Relaxed structures from a DFT study of gaseous TaF2(NH2); name: amidodifluorotantalum

They can include metastable forms and fragments. An ion may have rearranged or come apart. Learned potentials proposed many of the starting structures.

The neutral form of TaF2(NH2) (2 F, 2 H, 1 N and 1 Ta atoms, singlet), relaxed in ωB97X-D3(BJ):
6
pbc="F F F"
Ta -0.712 0.202 0.481
F -2.086 1.086 -0.395
F -0.699 -0.292 2.27
N 0.854 -0.244 -0.574
H 0.968 -0.031 -1.556
H 1.675 -0.721 -0.226

The cation of TaF2(NH2) (2 F, 2 H, 1 N and 1 Ta atoms, charge +1, doublet), relaxed in ωB97X-D3(BJ):
6
pbc="F F F"
Ta -0.71 0.203 0.481
F -2.045 1.065 -0.412
F -0.648 -0.273 2.241
N 0.819 -0.241 -0.555
H 0.936 -0.035 -1.546
H 1.649 -0.719 -0.208

The anion of TaF2(NH2) (2 F, 2 H, 1 N and 1 Ta atoms, charge -1, doublet), relaxed in ωB97X-D3(BJ):
6
pbc="F F F"
Ta -0.78 0.21 0.551
F -2.289 0.582 -0.577
F -0.304 0.12 2.409
N 0.819 -0.222 -0.578
H 1.486 0.463 -0.915
H 1.068 -1.154 -0.89
